Computed properties of Rb4HfTe4 (I-42m)

The starting structure is a guess, made by putting other elements into a known structure and scaling its cell.

We optimised the atoms and lattice with plane-wave HSE06, keeping the symmetry. We then ran r2SCAN+SOC on the result. For comparison we relaxed it with r2SCAN and the machine-learned potential PET-MAD-S 1.6.

Computing times, on virtual CPUs of a shared AMD EPYC server
Method | k-points | One run
HSE06 | 4×4×4 | 96 s on 4 CPUs
r2SCAN | 4×4×4 | 79 s on 1 CPU
r2SCAN+SOC | 4×4×4 | 86 s on 2 CPUs
PET-MAD-S 1.6 | n/a | under 1 s on 1 CPU
One run is the wall time to compute the 9-atom cell from scratch, at fixed geometry with those k-points, plus any analysis of its bands, orbitals and charges, which differs between methods.

{"space_group": "I-42m (No. 121)", "abc_angstrom": [7.54, 7.54, 14.793], "angles": [90, 90, 90], "sites": [["Rb", "8i", 0.2987, 0.2987, 0.1412], ["Te", "8i", 0.2932, 0.2932, 0.392], ["Hf", "2a", 0, 0, 0]]}

At 0 K, PBEsol in a DFT program finds no imaginary vibration at the zone centre.

Property | Method and value
Band gap (eV) | HSE06 gives 3.14, r2SCAN gives 2.70, r2SCAN+SOC gives 2.59
Formation energy (eV/atom) | HSE06 gives −1.165, r2SCAN gives −1.239, PET-MAD-S 1.6 gives −1.251
Volume per atom (Å³) | HSE06 gives 46.72, r2SCAN gives 46.17, PET-MAD-S 1.6 gives 45.62
Bulk modulus (GPa) | PET-MAD-S 1.6 gives 14
Harmonic-mean electron mass (m_e) | r2SCAN gives 0.960, r2SCAN+SOC gives 0.987
Shear modulus (GPa) | PET-MAD-S 1.6 gives 6
Debye temperature from elasticity (K) | PET-MAD-S 1.6 gives 114
Highest TO phonon at Γ (cm⁻¹) | PET-MAD-S 1.6 gives 188

In HSE06 the gap is nearly direct.